Relaxed structures from a DFT study of these cases:
- bis(ethylbenzene)molybdenum adsorbed on a full inhibitor layer of butanal (bound by butanal → C4H7O* + ½ H2; 5.6 per nm²) on bare TiN(100)
- the reaction [C4H7O]* + Mo(PhEt)2 → [C4H7O]Mo(PhEt)* + PhEt (Mo(PhEt)2 = bis(ethylbenzene)molybdenum) at a full inhibitor layer of butanal (bound by butanal → C4H7O* + ½ H2; 5.6 per nm²) on bare TiN(100)
- the reaction Mo(PhEt)2 → Mo(PhEt)* + PhEt* (Mo(PhEt)2 = bis(ethylbenzene)molybdenum) at a full inhibitor layer of butanal (bound by butanal → C4H7O* + ½ H2; 5.6 per nm²) on bare TiN(100)
- bis(ethylbenzene)molybdenum adsorbed on a full inhibitor layer of butanal (bound by butanal → C4H7O* + ½ H2; 5.6 per nm²), less one molecule per cell, on bare TiN(100)
- the reaction [C4H7O]* + Mo(PhEt)2 → [C4H7O]Mo(PhEt)* + PhEt (Mo(PhEt)2 = bis(ethylbenzene)molybdenum) at a full inhibitor layer of butanal (bound by butanal → C4H7O* + ½ H2; 5.6 per nm²), less one molecule per cell, on bare TiN(100)
- the reaction Mo(PhEt)2 → C16H19Mo* + H* (by C-H scission, on the surface's metal atoms; Mo(PhEt)2 = bis(ethylbenzene)molybdenum) at a full inhibitor layer of butanal (bound by butanal → C4H7O* + ½ H2; 5.6 per nm²), less one molecule per cell, on bare TiN(100)
- the reaction Mo(PhEt)2 → Mo(PhEt)* + PhEt* (Mo(PhEt)2 = bis(ethylbenzene)molybdenum) at a full inhibitor layer of butanal (bound by butanal → C4H7O* + ½ H2; 5.6 per nm²), less one molecule per cell, on bare TiN(100)

They can include metastable forms and reference structures, such as a clean host or a free molecule. Learned potentials proposed many of the starting structures, and made any amorphous part.

A slab (C48H80MoN80O10Ti80), relaxed in r2SCAN+rVV10 with the first 80 atoms held:
299
Lattice="13.3585 0 0 0 13.3585 0 0 0 30" pbc="T T F"
N 0 0 6
N 6.679 0 6
Ti 4.676 0.668 6
Ti 11.355 0.668 6
N 2.672 1.336 6
N 9.351 1.336 6
Ti 0.668 2.004 6
Ti 7.347 2.004 6
N 5.343 2.672 6
N 12.023 2.672 6
Ti 3.34 3.34 6
Ti 10.019 3.34 6
N 1.336 4.008 6
N 8.015 4.008 6
Ti 6.011 4.676 6
Ti 12.691 4.676 6
N 4.008 5.343 6
N 10.687 5.343 6
Ti 2.004 6.011 6
Ti 8.683 6.011 6
N 0 6.679 6
N 6.679 6.679 6
Ti 4.676 7.347 6
Ti 11.355 7.347 6
N 2.672 8.015 6
N 9.351 8.015 6
Ti 0.668 8.683 6
Ti 7.347 8.683 6
N 5.343 9.351 6
N 12.023 9.351 6
Ti 3.34 10.019 6
Ti 10.019 10.019 6
N 1.336 10.687 6
N 8.015 10.687 6
Ti 6.011 11.355 6
Ti 12.691 11.355 6
N 4.008 12.023 6
N 10.687 12.023 6
Ti 2.004 12.691 6
Ti 8.683 12.691 6
Ti 0 0 8.112
Ti 6.679 0 8.112
N 4.676 0.668 8.112
N 11.355 0.668 8.112
Ti 2.672 1.336 8.112
Ti 9.351 1.336 8.112
N 0.668 2.004 8.112
N 7.347 2.004 8.112
Ti 5.343 2.672 8.112
Ti 12.023 2.672 8.112
N 3.34 3.34 8.112
N 10.019 3.34 8.112
Ti 1.336 4.008 8.112
Ti 8.015 4.008 8.112
N 6.011 4.676 8.112
N 12.691 4.676 8.112
Ti 4.008 5.343 8.112
Ti 10.687 5.343 8.112
N 2.004 6.011 8.112
N 8.683 6.011 8.112
Ti 0 6.679 8.112
Ti 6.679 6.679 8.112
N 4.676 7.347 8.112
N 11.355 7.347 8.112
Ti 2.672 8.015 8.112
Ti 9.351 8.015 8.112
N 0.668 8.683 8.112
N 7.347 8.683 8.112
Ti 5.343 9.351 8.112
Ti 12.023 9.351 8.112
N 3.34 10.019 8.112
N 10.019 10.019 8.112
Ti 1.336 10.687 8.112
Ti 8.015 10.687 8.112
N 6.011 11.355 8.112
N 12.691 11.355 8.112
Ti 4.008 12.023 8.112
Ti 10.687 12.023 8.112
N 2.004 12.691 8.112
N 8.683 12.691 8.112
N 6.678 0.003 10.229
Ti 4.661 0.644 10.214
Ti 11.365 0.66 10.229
N 2.675 1.343 10.234
Ti 0.675 1.991 10.219
Ti 7.366 2.025 10.209
N 5.34 2.67 10.233
N 12.023 2.673 10.229
Ti 3.332 3.377 10.214
Ti 10.01 3.364 10.21
N 1.327 4.005 10.247
Ti 6.017 4.686 10.228
Ti 12.695 4.7 10.222
Ti 2.013 6.005 10.241
Ti 8.709 6.005 10.225
Ti 4.663 7.334 10.235
Ti 11.355 7.348 10.234
Ti 0.649 8.664 10.246
Ti 7.352 8.707 10.232
Ti 3.368 10.036 10.227
Ti 10.022 10.001 10.225
N 1.339 10.676 10.237
Ti 6.008 11.338 10.216
Ti 12.688 11.349 10.225
N 10.684 12.017 10.235
Ti 1.991 12.688 10.227
Ti 8.676 12.67 10.216
N 9.358 1.334 10.251
N 8.016 4.016 10.259
N 4.012 5.346 10.269
N 10.694 5.349 10.256
N 0.006 6.679 10.29
N 6.689 6.688 10.267
N 2.667 8.022 10.255
N 9.35 8.012 10.267
N 5.347 9.342 10.267
N 12.023 9.347 10.271
N 8.017 10.689 10.266
N 4.007 12.027 10.265
N 13.357 13.352 10.262
Ti 6.675 0.007 12.201
Ti 2.663 1.334 12.223
Ti 5.348 2.678 12.227
Ti 12.029 2.657 12.203
Ti 1.331 10.695 12.223
Ti 10.687 12.037 12.217
N 4.685 0.699 12.316
Ti 9.331 1.332 12.299
N 0.658 1.982 12.299
N 7.329 1.994 12.273
N 3.337 3.325 12.323
N 10.052 3.331 12.277
N 6.038 4.673 12.325
N 12.686 4.658 12.256
N 8.682 5.986 12.28
Ti 6.67 6.671 12.295
N 4.681 7.321 12.302
N 11.367 7.357 12.31
Ti 2.692 8.015 12.307
N 0.67 8.689 12.345
N 7.337 8.696 12.295
N 10.01 10.039 12.298
N 3.34 10.054 12.274
N 12.685 11.348 12.308
N 6.007 11.373 12.305
N 2.002 12.694 12.327
N 8.685 12.71 12.324
N 11.346 0.67 12.364
Ti 1.339 4.009 12.39
Ti 8.04 4.013 12.424
N 2.013 6.007 12.353
Ti 0.003 6.651 12.399
Ti 5.361 9.357 12.437
Ti 4.015 5.321 12.511
Ti 9.372 8.018 12.456
Ti 12.026 9.348 12.547
Ti 4.008 12.056 12.529
Ti 13.347 13.354 12.526
Ti 10.72 5.34 12.587
Ti 8.014 10.713 12.55
O 8.244 3.671 14.319
O 9.141 7.888 14.295
O 5.102 9.183 14.334
H 5.998 3.338 14.444
O 4.074 5.169 14.381
O 10.861 5.426 14.352
O 11.865 9.421 14.387
O 7.885 10.831 14.381
O 4.002 12.267 14.381
O 13.305 13.26 14.398
H 3.119 7.326 14.528
H 1.442 1.787 14.644
H 13.143 3.533 14.573
C 0.845 3.825 14.596
H 0.778 8.432 14.596
H 7.486 1.175 14.675
O 0.145 6.142 14.686
C 8.949 2.669 14.798
C 2.895 8.365 14.787
H 1.423 10.818 14.841
C 8.526 1.381 14.923
H 2.774 2.899 14.885
C 3.915 9.262 14.878
H 7.631 5.707 15.025
C 8.001 7.809 14.961
C 1.728 2.722 15.141
H 9.955 2.93 15.144
C 0.979 5.163 15.136
H 11.289 11.235 15.161
H 6.077 11.36 15.186
H 12.36 1.477 15.31
C 5.367 3.407 15.33
C 7.275 6.709 15.256
C 1.536 8.695 15.326
H 7.628 8.763 15.313
H 2.265 12.831 15.316
H 9.226 12.751 15.327
C 4.434 4.367 15.376
H 1.981 5.506 15.402
H 3.734 10.204 15.398
C 11.403 10.167 15.383
C 7.071 10.984 15.429
C 12.787 0.478 15.472
C 3.33 12.635 15.471
C 10.925 5.813 15.659
C 1.314 10.142 15.705
C 9.2 0.378 15.806
H 5.2 6.548 15.817
H 10.265 6.659 15.863
H 10.235 0.674 15.989
H 0.301 10.274 16.078
H 5.695 1.486 16.164
C 6.149 6.879 16.238
H 1.301 8.052 16.168
H 11.358 3.819 16.282
H 3.888 4.547 16.305
H 6.026 7.947 16.443
C 5.785 2.537 16.471
H 2.012 10.515 16.457
C 1.624 2.502 16.639
H 6.859 2.69 16.635
C 11.159 9.707 16.618
C 11.018 4.788 16.659
Mo 12.873 6.006 16.673
C 7.435 10.634 16.668
C 3.869 12.698 16.699
C 12.777 13.306 16.703
H 11.298 8.642 16.795
H 8.444 10.255 16.791
H 13.202 12.316 16.841
H 4.934 12.517 16.808
H 7.393 0 16.942
H 2.12 1.578 16.926
H 0.581 2.441 16.938
H 8.947 4.66 17.047
C 8.435 0.262 17.129
H 2.083 3.324 17.183
H 6.613 5.071 17.336
H 3.386 7.21 17.38
H 10.618 11.604 17.367
C 6.435 6.129 17.536
H 11.934 1.677 17.588
C 9.871 4.673 17.641
H 5.511 10.549 17.576
H 8.448 1.206 17.674
H 3.987 2.484 17.681
H 2.518 8.7 17.672
H 2.003 12.962 17.668
C 5.046 2.714 17.788
C 10.783 10.596 17.757
H 8.855 12.84 17.766
C 12.204 0.658 17.886
H 9.895 2.538 17.853
C 6.553 10.7 17.874
C 3.059 12.889 17.941
H 7.33 6.523 18.024
H 0.043 8.656 17.961
H 2.358 5.042 18.103
C 1.388 6.931 18.117
C 0.098 7.588 18.121
C 2.682 7.696 18.063
H 11.261 0.185 18.196
H 5.136 3.73 18.175
C 1.409 5.556 18.205
H 5.6 6.207 18.241
H 9.832 10.276 18.198
H 9.794 5.579 18.256
H 6.593 11.701 18.331
H 3.316 0.474 18.439
C 0.203 4.811 18.416
H 5.46 2.036 18.538
C 9.881 3.416 18.498
H 0.239 3.738 18.533
H 6.876 8.66 18.548
H 3.002 10.788 18.522
H 12.801 10.927 18.522
C 12.361 6.908 18.739
H 0.689 1.253 18.888
C 12.435 5.537 18.916
C 6.932 9.676 18.94
C 11.812 10.645 18.89
H 11.441 7.438 18.955
C 3.243 11.76 18.959
C 13.128 0.708 19.104
H 8.985 3.356 19.121
H 10.75 3.333 19.153
H 11.594 5.008 19.328
H 7.952 9.84 19.296
H 4.274 11.713 19.316
H 4.236 8.368 19.415
H 11.908 9.677 19.386
H 0.051 13.061 19.423
C 3.302 7.804 19.458
H 11.515 11.373 19.649
H 6.269 9.745 19.805
H 2.595 11.912 19.825
H 12.631 1.196 19.946
H 3.517 6.816 19.871
H 2.625 8.314 20.147

A slab (C52H83MoN80O9Ti80), relaxed in r2SCAN+rVV10 with the first 80 atoms held:
305
Lattice="13.3585 0 0 0 13.3585 0 0 0 32.5" pbc="T T F"
N 0 0 6
N 6.679 0 6
Ti 4.676 0.668 6
Ti 11.355 0.668 6
N 2.672 1.336 6
N 9.351 1.336 6
Ti 0.668 2.004 6
Ti 7.347 2.004 6
N 5.343 2.672 6
N 12.023 2.672 6
Ti 3.34 3.34 6
Ti 10.019 3.34 6
N 1.336 4.008 6
N 8.015 4.008 6
Ti 6.011 4.676 6
Ti 12.691 4.676 6
N 4.008 5.343 6
N 10.687 5.343 6
Ti 2.004 6.011 6
Ti 8.683 6.011 6
N 0 6.679 6
N 6.679 6.679 6
Ti 4.676 7.347 6
Ti 11.355 7.347 6
N 2.672 8.015 6
N 9.351 8.015 6
Ti 0.668 8.683 6
Ti 7.347 8.683 6
N 5.343 9.351 6
N 12.023 9.351 6
Ti 3.34 10.019 6
Ti 10.019 10.019 6
N 1.336 10.687 6
N 8.015 10.687 6
Ti 6.011 11.355 6
Ti 12.691 11.355 6
N 4.008 12.023 6
N 10.687 12.023 6
Ti 2.004 12.691 6
Ti 8.683 12.691 6
Ti 0 0 8.112
Ti 6.679 0 8.112
N 4.676 0.668 8.112
N 11.355 0.668 8.112
Ti 2.672 1.336 8.112
Ti 9.351 1.336 8.112
N 0.668 2.004 8.112
N 7.347 2.004 8.112
Ti 5.343 2.672 8.112
Ti 12.023 2.672 8.112
N 3.34 3.34 8.112
N 10.019 3.34 8.112
Ti 1.336 4.008 8.112
Ti 8.015 4.008 8.112
N 6.011 4.676 8.112
N 12.691 4.676 8.112
Ti 4.008 5.343 8.112
Ti 10.687 5.343 8.112
N 2.004 6.011 8.112
N 8.683 6.011 8.112
Ti 0 6.679 8.112
Ti 6.679 6.679 8.112
N 4.676 7.347 8.112
N 11.355 7.347 8.112
Ti 2.672 8.015 8.112
Ti 9.351 8.015 8.112
N 0.668 8.683 8.112
N 7.347 8.683 8.112
Ti 5.343 9.351 8.112
Ti 12.023 9.351 8.112
N 3.34 10.019 8.112
N 10.019 10.019 8.112
Ti 1.336 10.687 8.112
Ti 8.015 10.687 8.112
N 6.011 11.355 8.112
N 12.691 11.355 8.112
Ti 4.008 12.023 8.112
Ti 10.687 12.023 8.112
N 2.004 12.691 8.112
N 8.683 12.691 8.112
Ti 4.673 0.651 10.217
Ti 11.363 0.672 10.224
N 2.674 1.336 10.224
N 9.353 1.333 10.247
Ti 0.662 1.974 10.211
Ti 7.353 2.026 10.216
N 5.343 2.667 10.24
N 12.021 2.675 10.227
Ti 3.357 3.357 10.198
Ti 10.008 3.352 10.219
N 1.33 4.008 10.236
Ti 6.013 4.673 10.245
Ti 12.663 4.69 10.212
Ti 2.035 6.024 10.236
Ti 8.704 6.001 10.233
N 0.002 6.682 10.241
Ti 4.673 7.343 10.236
Ti 11.338 7.363 10.231
Ti 0.652 8.688 10.229
Ti 7.353 8.704 10.24
Ti 3.368 10.017 10.23
Ti 10.026 10 10.227
N 1.34 10.681 10.235
Ti 6.005 11.332 10.218
Ti 12.684 11.361 10.224
N 10.683 12.021 10.238
Ti 2.002 12.681 10.216
Ti 8.678 12.672 10.221
N 6.681 13.357 10.234
N 8.012 4.011 10.272
N 4.015 5.346 10.266
N 10.689 5.35 10.266
N 6.689 6.682 10.271
N 2.67 8.022 10.257
N 9.344 8.013 10.274
N 5.349 9.341 10.277
N 12.024 9.354 10.274
N 8.017 10.687 10.27
N 4.009 12.021 10.261
N 0 13.352 10.264
Ti 6.673 0.006 12.207
Ti 2.666 1.329 12.202
Ti 12.053 2.666 12.218
Ti 1.343 4.014 12.22
Ti 0.009 6.684 12.222
Ti 1.327 10.692 12.213
Ti 10.692 12.036 12.224
N 4.675 0.676 12.316
N 11.35 0.674 12.333
Ti 9.347 1.335 12.305
N 0.677 2.008 12.319
N 7.324 1.978 12.296
Ti 5.323 2.675 12.296
N 3.309 3.318 12.257
N 10.05 3.338 12.284
N 6.036 4.672 12.342
N 12.712 4.672 12.315
N 8.681 5.985 12.293
Ti 6.679 6.663 12.305
N 4.68 7.315 12.31
N 11.369 7.354 12.327
Ti 2.68 8.001 12.336
N 0.676 8.689 12.35
N 7.33 8.697 12.302
N 3.325 10.04 12.283
N 10.024 10.036 12.306
N 6.005 11.367 12.319
N 12.696 11.37 12.323
N 2.004 12.69 12.307
N 8.686 12.708 12.317
Ti 3.988 5.328 12.441
N 1.994 6.006 12.381
Ti 13.352 0.011 12.509
Ti 8.017 3.983 12.452
Ti 10.692 5.325 12.515
Ti 9.374 8.026 12.465
Ti 5.352 9.354 12.461
Ti 8.013 10.708 12.543
Ti 4.007 12.043 12.51
Ti 12.036 9.362 12.58
O 9.12 7.96 14.316
O 0.055 0.129 14.399
O 8.221 3.571 14.368
O 4.05 4.909 14.353
O 10.744 5.352 14.368
O 5.009 9.198 14.359
O 11.985 9.459 14.401
O 7.943 10.837 14.372
O 3.912 12.144 14.379
H 8.026 0.904 14.722
H 12.214 2.488 14.697
C 4.872 3.95 14.743
C 9.009 1.347 14.839
H 3.539 2.301 14.839
C 9.134 2.707 14.754
H 0.12 4.873 14.826
H 3.481 6.969 14.764
C 3.777 9.074 14.788
C 4.575 2.634 14.915
H 5.902 4.256 14.946
H 7.814 5.71 14.934
C 3.015 7.943 14.869
H 11.032 0.605 14.961
H 10.096 3.16 15.021
C 7.99 7.811 14.99
H 1.957 12.262 15.003
H 5.5 0.715 15.119
H 3.309 10.007 15.108
C 7.342 6.648 15.218
H 11.754 6.947 15.164
H 0.973 7.326 15.159
C 0.307 1.08 15.288
H 6.576 2.11 15.292
H 1.729 4.234 15.251
H 6.326 11.703 15.295
C 2.998 12.24 15.342
H 9.791 12.792 15.349
C 13.049 2.267 15.37
C 11.128 6.083 15.408
H 7.575 8.737 15.388
C 10.076 0.484 15.471
C 5.588 1.724 15.541
H 1.269 9.006 15.538
C 7.306 11.247 15.466
C 0.746 4.514 15.648
C 1.707 8.004 15.612
C 11.468 9.626 15.616
H 5.289 6.223 15.708
H 10.727 8.874 15.889
H 1.101 0.843 16.005
H 12.513 11.371 16.138
C 6.191 6.613 16.181
C 0.061 3.336 16.337
H 0.885 5.349 16.337
H 5.951 7.637 16.483
C 11.8 10.612 16.459
C 3.295 12.289 16.648
C 10.789 5.824 16.677
C 7.805 11.065 16.696
H 12.519 3.711 16.839
H 8.764 10.559 16.776
H 10.124 4.986 16.881
H 4.342 12.258 16.939
C 10.277 0.783 16.957
C 5.47 1.646 17.061
H 10.505 1.841 17.109
H 0.714 2.921 17.114
H 6.852 4.762 17.11
C 1.903 7.628 17.081
H 2.396 6.657 17.163
H 1.277 12.198 17.318
H 11.115 0.206 17.354
H 4.509 1.225 17.356
C 6.521 5.762 17.409
H 11.831 7.507 17.447
H 9.38 0.542 17.535
H 6.262 1.015 17.473
H 5.555 2.639 17.508
H 0.955 7.582 17.625
H 2.552 8.36 17.569
H 6.262 12.099 17.729
C 2.276 12.357 17.737
H 2.577 4.363 17.794
C 11.246 6.661 17.825
C 11.23 10.689 17.839
H 10.571 11.56 17.937
H 7.331 6.212 17.987
H 10.6 9.812 18.014
C 7.092 11.424 17.955
H 5.653 5.645 18.062
H 9.39 7.755 18.08
H 5.811 9.681 18.082
H 2.259 0.003 18.185
H 11.925 6.086 18.466
H 2.462 10.326 18.476
H 2.709 1.995 18.554
H 7.766 11.977 18.623
C 10.085 7.166 18.683
C 6.562 10.19 18.691
C 2.95 4.136 18.785
H 12.905 11.681 18.801
H 12.843 1.645 18.857
H 7.367 9.477 18.887
H 12.992 9.921 18.854
C 12.309 10.772 18.918
C 2.548 11.347 18.851
H 12.557 4.083 19.09
H 9.524 6.328 19.105
C 3.035 2.788 19.217
H 3.561 11.473 19.243
H 3.258 6.212 19.335
H 5.13 0.386 19.492
H 10.439 7.784 19.512
H 6.108 10.46 19.648
C 3.345 5.18 19.653
H 1.846 11.462 19.68
H 11.08 0.121 19.795
C 12.774 1.479 19.936
H 11.871 10.788 19.919
H 10.63 1.814 20.024
C 12.95 4.015 20.098
H 0.121 0.679 20.182
C 11.353 1.046 20.305
H 13.107 6.166 20.364
H 2.848 0.44 20.503
C 3.527 2.46 20.509
C 5.006 0.421 20.575
C 13.169 2.732 20.667
Mo 1.775 3.902 20.733
C 13.263 5.196 20.82
C 3.827 4.873 20.948
C 3.654 1.029 20.952
H 5.827 1.014 20.983
H 5.096 12.762 20.96
H 11.266 0.883 21.382
C 3.923 3.521 21.367
H 4.111 5.67 21.624
H 3.515 0.982 22.036
C 0.35 2.659 21.979
C 0.434 5.107 22.13
H 0.538 1.686 22.421
H 4.277 3.289 22.366
C 0.66 3.835 22.709
H 0.688 6.006 22.676
H 1.085 3.759 23.703

A slab (C52H83MoN80O9Ti80), relaxed in r2SCAN+rVV10 with the first 80 atoms held:
305
Lattice="13.3585 0 0 0 13.3585 0 0 0 32.5" pbc="T T F"
N 0 0 6
N 6.679 0 6
Ti 4.676 0.668 6
Ti 11.355 0.668 6
N 2.672 1.336 6
N 9.351 1.336 6
Ti 0.668 2.004 6
Ti 7.347 2.004 6
N 5.343 2.672 6
N 12.023 2.672 6
Ti 3.34 3.34 6
Ti 10.019 3.34 6
N 1.336 4.008 6
N 8.015 4.008 6
Ti 6.011 4.676 6
Ti 12.691 4.676 6
N 4.008 5.343 6
N 10.687 5.343 6
Ti 2.004 6.011 6
Ti 8.683 6.011 6
N 0 6.679 6
N 6.679 6.679 6
Ti 4.676 7.347 6
Ti 11.355 7.347 6
N 2.672 8.015 6
N 9.351 8.015 6
Ti 0.668 8.683 6
Ti 7.347 8.683 6
N 5.343 9.351 6
N 12.023 9.351 6
Ti 3.34 10.019 6
Ti 10.019 10.019 6
N 1.336 10.687 6
N 8.015 10.687 6
Ti 6.011 11.355 6
Ti 12.691 11.355 6
N 4.008 12.023 6
N 10.687 12.023 6
Ti 2.004 12.691 6
Ti 8.683 12.691 6
Ti 0 0 8.112
Ti 6.679 0 8.112
N 4.676 0.668 8.112
N 11.355 0.668 8.112
Ti 2.672 1.336 8.112
Ti 9.351 1.336 8.112
N 0.668 2.004 8.112
N 7.347 2.004 8.112
Ti 5.343 2.672 8.112
Ti 12.023 2.672 8.112
N 3.34 3.34 8.112
N 10.019 3.34 8.112
Ti 1.336 4.008 8.112
Ti 8.015 4.008 8.112
N 6.011 4.676 8.112
N 12.691 4.676 8.112
Ti 4.008 5.343 8.112
Ti 10.687 5.343 8.112
N 2.004 6.011 8.112
N 8.683 6.011 8.112
Ti 0 6.679 8.112
Ti 6.679 6.679 8.112
N 4.676 7.347 8.112
N 11.355 7.347 8.112
Ti 2.672 8.015 8.112
Ti 9.351 8.015 8.112
N 0.668 8.683 8.112
N 7.347 8.683 8.112
Ti 5.343 9.351 8.112
Ti 12.023 9.351 8.112
N 3.34 10.019 8.112
N 10.019 10.019 8.112
Ti 1.336 10.687 8.112
Ti 8.015 10.687 8.112
N 6.011 11.355 8.112
N 12.691 11.355 8.112
Ti 4.008 12.023 8.112
Ti 10.687 12.023 8.112
N 2.004 12.691 8.112
N 8.683 12.691 8.112
Ti 4.673 0.651 10.218
Ti 11.364 0.671 10.223
N 2.674 1.336 10.225
N 9.352 1.333 10.245
Ti 0.662 1.974 10.212
Ti 7.353 2.026 10.216
N 5.343 2.666 10.24
N 12.021 2.675 10.226
Ti 3.357 3.358 10.2
Ti 10.006 3.352 10.218
N 1.33 4.008 10.236
Ti 6.013 4.671 10.244
Ti 12.664 4.691 10.213
Ti 2.035 6.023 10.236
Ti 8.704 6.001 10.232
N 0.002 6.682 10.241
Ti 4.671 7.343 10.235
Ti 11.337 7.363 10.232
Ti 0.652 8.687 10.229
Ti 7.355 8.706 10.239
Ti 3.367 10.017 10.23
Ti 10.025 9.999 10.227
N 1.34 10.681 10.235
Ti 6.005 11.332 10.218
Ti 12.684 11.361 10.223
N 10.683 12.02 10.238
Ti 2.001 12.682 10.216
Ti 8.677 12.671 10.221
N 6.68 13.357 10.234
N 8.012 4.011 10.272
N 4.016 5.345 10.266
N 10.689 5.35 10.265
N 6.689 6.682 10.27
N 2.67 8.022 10.257
N 9.344 8.012 10.274
N 5.349 9.341 10.276
N 12.023 9.354 10.274
N 8.017 10.687 10.271
N 4.008 12.021 10.261
N 0 13.352 10.264
Ti 6.672 0.005 12.208
Ti 2.665 1.329 12.203
Ti 12.053 2.665 12.216
Ti 1.343 4.015 12.223
Ti 0.009 6.685 12.223
Ti 1.326 10.692 12.212
Ti 10.692 12.038 12.224
N 4.674 0.676 12.318
N 11.349 0.674 12.331
Ti 9.345 1.335 12.302
N 0.676 2.008 12.319
N 7.324 1.978 12.295
Ti 5.324 2.675 12.296
N 3.31 3.319 12.262
N 10.049 3.338 12.281
N 6.038 4.672 12.339
N 12.712 4.672 12.315
N 8.679 5.984 12.295
Ti 6.679 6.662 12.296
N 4.68 7.316 12.308
N 11.369 7.353 12.328
Ti 2.68 8.001 12.337
N 0.676 8.689 12.349
N 7.33 8.695 12.306
N 3.324 10.04 12.283
N 10.024 10.035 12.307
N 6.005 11.366 12.319
N 12.696 11.371 12.322
N 2.003 12.691 12.307
N 8.687 12.708 12.315
Ti 3.99 5.328 12.443
N 1.996 6.006 12.382
Ti 13.351 0.01 12.512
Ti 8.017 3.983 12.456
Ti 10.69 5.324 12.51
Ti 9.372 8.025 12.471
Ti 5.353 9.353 12.458
Ti 8.014 10.709 12.548
Ti 4.005 12.042 12.509
Ti 12.035 9.363 12.579
O 9.126 7.953 14.321
O 0.051 0.128 14.4
O 8.225 3.565 14.37
O 4.077 4.922 14.353
O 10.748 5.341 14.364
O 5.01 9.199 14.359
O 11.995 9.462 14.403
O 7.952 10.851 14.375
O 3.909 12.14 14.378
H 8.026 0.896 14.734
H 12.269 2.517 14.728
C 9.142 2.697 14.741
C 9.012 1.338 14.827
H 3.546 2.323 14.842
C 4.891 3.961 14.751
H 0.193 4.857 14.818
H 3.483 6.972 14.764
C 3.777 9.076 14.783
H 11.054 0.658 14.944
C 4.583 2.647 14.925
C 3.014 7.946 14.862
H 10.112 3.144 14.989
H 5.922 4.262 14.96
H 7.816 5.712 14.969
C 8.009 7.812 15.02
H 1.961 12.219 15.034
H 5.48 0.716 15.144
H 11.754 6.959 15.114
H 3.308 10.01 15.1
H 1.809 4.19 15.178
H 0.982 7.312 15.174
H 9.848 12.779 15.227
C 0.338 1.07 15.289
H 6.577 2.095 15.315
C 7.36 6.654 15.264
C 10.093 0.471 15.425
C 13.104 2.268 15.389
C 11.183 6.067 15.387
H 7.611 8.742 15.427
H 6.266 11.487 15.355
C 3.009 12.243 15.353
H 1.254 9.005 15.506
C 7.316 11.212 15.489
C 5.581 1.726 15.561
C 0.849 4.491 15.614
C 1.707 8.012 15.606
C 11.488 9.587 15.626
H 5.309 6.236 15.766
H 10.679 8.888 15.847
H 1.14 0.815 15.989
C 6.213 6.633 16.232
C 0.174 3.33 16.34
H 1.038 5.331 16.284
H 12.697 11.177 16.271
H 5.972 7.662 16.519
C 11.912 10.471 16.538
C 3.333 12.356 16.649
C 10.961 5.769 16.673
H 8.945 10.865 16.735
C 7.906 11.185 16.692
C 10.259 0.672 16.93
H 12.663 3.724 16.88
H 10.351 4.898 16.912
H 4.388 12.377 16.907
C 5.457 1.657 17.081
H 0.851 2.903 17.089
C 1.917 7.682 17.084
H 10.479 1.719 17.154
H 6.845 4.788 17.191
H 2.461 6.74 17.189
H 11.091 0.071 17.303
H 4.474 1.289 17.379
H 11.952 7.501 17.39
H 1.341 12.236 17.396
H 9.353 0.39 17.472
H 6.212 0.982 17.493
H 5.596 2.646 17.526
C 6.541 5.8 17.473
H 0.972 7.601 17.628
H 2.527 8.458 17.554
C 11.492 6.595 17.798
H 6.206 11.861 17.775
C 2.35 12.446 17.768
H 2.425 4.52 17.92
C 11.355 10.499 17.925
H 7.369 6.243 18.032
H 10.626 9.69 18.033
C 7.209 11.475 17.978
H 5.678 5.717 18.14
H 10.802 11.431 18.101
H 2.316 0.114 18.164
H 12.299 6.057 18.317
H 9.599 7.512 18.323
H 6.534 9.449 18.37
H 7.74 12.261 18.53
H 2.803 2.163 18.626
H 2.647 10.462 18.597
H 12.833 1.522 18.759
C 10.411 6.967 18.812
C 2.78 4.31 18.921
H 12.996 9.437 18.877
C 7.109 10.233 18.868
H 13.152 11.191 18.926
C 2.699 11.503 18.919
C 12.437 10.368 18.997
H 12.341 3.896 19.141
H 8.102 9.828 19.082
C 3.005 2.969 19.322
H 9.976 6.071 19.265
H 3.717 11.692 19.272
H 2.819 6.391 19.533
H 10.81 7.592 19.615
H 5.411 0.887 19.678
H 11.331 13.069 19.66
C 12.834 1.276 19.825
C 3.01 5.367 19.831
H 6.627 10.463 19.821
H 2.02 11.631 19.766
H 0.292 0.564 19.988
H 10.67 1.309 20.018
H 12.006 10.385 20.001
C 12.737 3.803 20.146
C 11.503 0.632 20.219
H 3.063 0.577 20.505
C 13.09 2.518 20.633
C 3.476 2.661 20.626
H 12.661 5.936 20.55
C 5.195 0.823 20.745
Mo 1.565 3.883 20.817
C 12.917 4.96 20.946
C 3.752 1.241 21.035
C 3.474 5.078 21.138
H 5.374 13.154 21.068
H 11.491 0.392 21.284
H 5.901 1.472 21.267
C 3.715 3.735 21.525
H 3.642 5.882 21.843
C 0.265 2.415 21.947
H 3.542 1.13 22.102
H 0.562 1.442 22.323
C 0.079 4.841 22.258
H 4.068 3.518 22.527
C 0.433 3.566 22.759
H 0.231 5.725 22.865
H 0.852 3.47 23.753
